Relaxed crystal structures

BaSn2 (P-3m1), relaxed in LDA:
{"group": "P-3m1", "cell": {"a": 4.634, "c": 5.354}, "sites": [["Ba", "1a", 0, 0, 0], ["Sn", "2d", "1/3", "2/3", 0.3942]]}

Ba3Sn8 (P-3m1), relaxed in LDA:
{"group": "P-3m1", "cell": {"a": 9.186, "c": 5.256}, "sites": [["Ba", "3e", 0.5, 0, 0], ["Sn", "2d", "1/3", "2/3", 0.5763], ["Sn", "6i", 0.1614, 0.3228, 0.3852]]}

BaSn3 (R-3m), relaxed in r2SCAN:
{"group": "R-3m", "cell": {"a": 7.324, "c": 24.653}, "sites": [["Ba", "3a", 0, 0, 0], ["Ba", "6c", 0, 0, 0.2143], ["Sn", "9e", 0.5, 0, 0], ["Sn", "18h", 0.47, 0.53, 0.2243]]}

BaSn2 (I41/amd), relaxed in LDA:
{"group": "I4_1/amd", "origin": 1, "cell": {"a": 4.986, "c": 16.264}, "sites": [["Ba", "4a", 0, 0, 0], ["Sn", "8e", 0, 0, 0.4156]]}

BaSn6 (Cmcm), relaxed in r2SCAN:
{"group": "Cmcm", "cell": {"a": 4.633, "b": 14.466, "c": 14.308}, "sites": [["Ba", "4c", 0, 0.3249, 0.25], ["Sn", "8f", 0, 0.24, 0.5598], ["Sn", "8f", 0, 0.5799, 0.3487], ["Sn", "8f", 0, 0.0244, 0.5967]]}

BaSn5 (P6/mmm), relaxed in LDA:
{"group": "P6/mmm", "cell": {"a": 5.28, "c": 6.975}, "sites": [["Ba", "1a", 0, 0, 0], ["Sn", "1b", 0, 0, 0.5], ["Sn", "4h", "1/3", "2/3", 0.2886]]}

BaSn4 (I-4m2), relaxed in r2SCAN:
{"group": "I-4m2", "cell": {"a": 9.028, "c": 4.486}, "sites": [["Ba", "2c", 0, 0.5, 0.25], ["Sn", "8g", 0.1716, 0.1716, 0]]}
